Relaxed structures: P42/mnm RuO2(110) on Cmcm CaAg(010)

5 cells of RuO2(110) on 5 of CaAg(010), with [1-10] along [10-1]; the film is strained by −0.7% and −4.3% in the plane and +1.2% along its normal. The learned potential PET-MAD placed the film on the substrate, for up to three pairs of terminations. DFT then relaxed up to 6 Å on each side of the interface, with the rest of the substrate held and the rest of the film rigid, and the same atoms of each slab alone.

The strained slab of P42/mnm RuO2(110) alone (80 O and 40 Ru atoms), relaxed in r2SCAN+rVV10:
120
Lattice="3.9794 4.6953 0 -11.9383 9.3906 0 0 0 25.6" pbc="T T F"
O 0.747 2.322 6.764
O -1.641 4.2 6.765
O -4.029 6.078 6.766
O -6.416 7.956 6.764
O -8.804 9.834 6.766
Ru -0.447 3.261 7.885
Ru -2.834 5.139 7.885
Ru -5.223 7.018 7.885
Ru -7.61 8.895 7.885
Ru -9.998 10.774 7.885
O -1.699 1.833 7.973
O -4.086 3.711 7.973
O 0.805 4.688 7.973
O -6.474 5.59 7.973
O -1.582 6.566 7.974
O -8.862 7.468 7.973
O -3.97 8.445 7.973
O -11.249 9.346 7.973
O -6.358 10.323 7.974
O -8.745 12.201 7.974
Ru 2.737 4.669 8.13
Ru 0.349 6.547 8.13
Ru -2.039 8.426 8.129
Ru -4.426 10.304 8.13
Ru -6.814 12.182 8.129
O 0.746 2.321 9.223
O -1.641 4.199 9.223
O -4.029 6.078 9.223
O -6.417 7.955 9.223
O -8.804 9.834 9.223
O 2.737 4.67 9.989
O 0.349 6.548 9.989
O -2.038 8.426 9.989
O -4.426 10.304 9.989
O -6.814 12.182 9.989
O -1.194 2.329 11.187
Ru 0.747 2.322 11.158
O -3.582 4.207 11.187
Ru -1.641 4.2 11.158
O 0.301 4.193 11.187
Ru 1.543 5.609 11.235
O -5.97 6.085 11.187
Ru -4.028 6.078 11.158
O -2.087 6.071 11.187
Ru -0.845 7.487 11.235
O -4.475 7.949 11.187
O -8.357 7.963 11.187
Ru -6.416 7.956 11.158
Ru -3.232 9.365 11.235
O -10.745 9.842 11.187
Ru -8.804 9.834 11.158
O -6.862 9.827 11.187
Ru -5.62 11.243 11.235
O -9.25 11.705 11.187
Ru -8.008 13.121 11.235
O 2.737 4.669 12.464
O 0.349 6.548 12.464
O -2.038 8.426 12.464
O -4.426 10.304 12.464
O -6.814 12.182 12.464
O 0.747 2.322 13.139
O -1.641 4.2 13.139
O -4.029 6.078 13.139
O -6.416 7.956 13.139
O -8.804 9.834 13.139
O -1.692 1.844 14.406
Ru -0.447 3.261 14.382
O -4.08 3.722 14.406
O 0.8 4.678 14.405
Ru 2.737 4.67 14.426
Ru -2.834 5.139 14.382
O -6.468 5.6 14.406
Ru 0.349 6.548 14.426
O -1.588 6.556 14.405
Ru -5.222 7.017 14.382
O -8.855 7.478 14.406
O -3.976 8.434 14.405
Ru -2.038 8.426 14.426
Ru -7.61 8.895 14.382
O -11.243 9.356 14.406
O -6.363 10.312 14.405
Ru -4.426 10.304 14.426
Ru -9.997 10.773 14.382
O -8.751 12.191 14.405
Ru -6.814 12.182 14.426
O 0.748 2.324 15.62
O -1.639 4.203 15.62
O -4.027 6.081 15.62
O -6.415 7.959 15.62
O -8.802 9.837 15.62
O 2.736 4.67 16.374
O 0.348 6.548 16.374
O -2.04 8.426 16.374
O -4.427 10.304 16.374
O -6.815 12.182 16.374
Ru 0.747 2.322 17.495
Ru -1.641 4.2 17.495
Ru -4.029 6.079 17.495
Ru -6.416 7.957 17.495
Ru -8.804 9.835 17.495
O -1.186 2.34 17.644
O -3.574 4.218 17.644
O 0.293 4.184 17.648
O -5.962 6.096 17.644
O -2.095 6.062 17.648
O -4.482 7.94 17.648
O -8.349 7.974 17.644
O -6.87 9.819 17.648
O -10.737 9.853 17.644
O -9.258 11.697 17.648
Ru 1.54 5.611 17.688
Ru -0.848 7.49 17.688
Ru -3.235 9.368 17.688
Ru -5.623 11.246 17.688
Ru -8.011 13.124 17.688
O 2.734 4.674 18.826
O 0.346 6.552 18.826
O -2.041 8.43 18.826
O -4.429 10.308 18.826
O -6.817 12.186 18.826
